Relaxed structures from a DFT study of Ruddlesden-Popper Sr2TiO4; (001) film at +3% biaxial strain

They can include metastable forms, forms that only their symmetry keeps from distorting, and reference structures, such as a clean host or a free molecule. Many lattices were held, and may come from another functional. Learned potentials proposed many of the starting structures, and made any amorphous part.

A crystal, started in the Ruddlesden–Popper n = 1 structure (Sr2TiO4), loosely relaxed in PBEsol while clamped as a (001) film:
{"group": "Cmcm", "cell": {"a": 5.64, "b": 5.64, "c": 12.257}, "sites": [["O", "8f", 0, 0.2635, 0.5914], ["O", "8g", 0.2462, 0.0037, 0.75], ["Sr", "8f", 0, 0.2606, 0.1066], ["Ti", "4c", 0, 0.2351, 0.75]]}

A crystal, started in the Ruddlesden–Popper n = 1 structure (Sr2TiO4), relaxed in PBEsol while clamped as a (001) film:
{"group": "Fmm2", "cell": {"a": 5.64, "b": 12.247, "c": 5.64}, "sites": [["O", "8c", 0, 0.1587, 0.9838], ["O", "8d", 0.2455, 0, 0.2457], ["Sr", "8c", 0, 0.1435, 0.51], ["Ti", "4a", 0, 0, 0.014]]}

A crystal, started in the Ruddlesden–Popper n = 1 structure (Sr2TiO4), relaxed in PBEsol while clamped as a (001) film:
{"group": "Aea2", "cell": {"a": 5.64, "b": 12.234, "c": 5.64}, "sites": [["O", "8b", 0.02, 0.1586, 0.0163], ["O", "8b", 0.2454, 0.4945, 0.2543], ["Sr", "8b", 0.0074, 0.1436, 0.4898], ["Ti", "4a", 0, 0, 0.9857]]}

A crystal, started in the Ruddlesden–Popper n = 1 structure (Sr2TiO4), relaxed in r2SCAN+rVV10 while clamped as a (001) film:
{"group": "Fmm2", "cell": {"a": 5.646, "b": 12.314, "c": 5.646}, "sites": [["O", "8c", 0, 0.1583, 0.9879], ["O", "8d", 0.2463, 0, 0.2455], ["Sr", "8c", 0, 0.1437, 0.5071], ["Ti", "4a", 0, 0, 0.012]]}

A crystal, started in the Ruddlesden–Popper n = 1 structure (Sr2TiO4), relaxed in LDA while clamped as a (001) film:
{"group": "Aea2", "cell": {"a": 5.585, "b": 12.121, "c": 5.585}, "sites": [["O", "8b", 0.0189, 0.159, 0.0145], ["O", "8b", 0.2463, 0.4948, 0.2526], ["Sr", "8b", 0.0068, 0.1434, 0.4918], ["Ti", "4a", 0, 0, 0.9888]]}
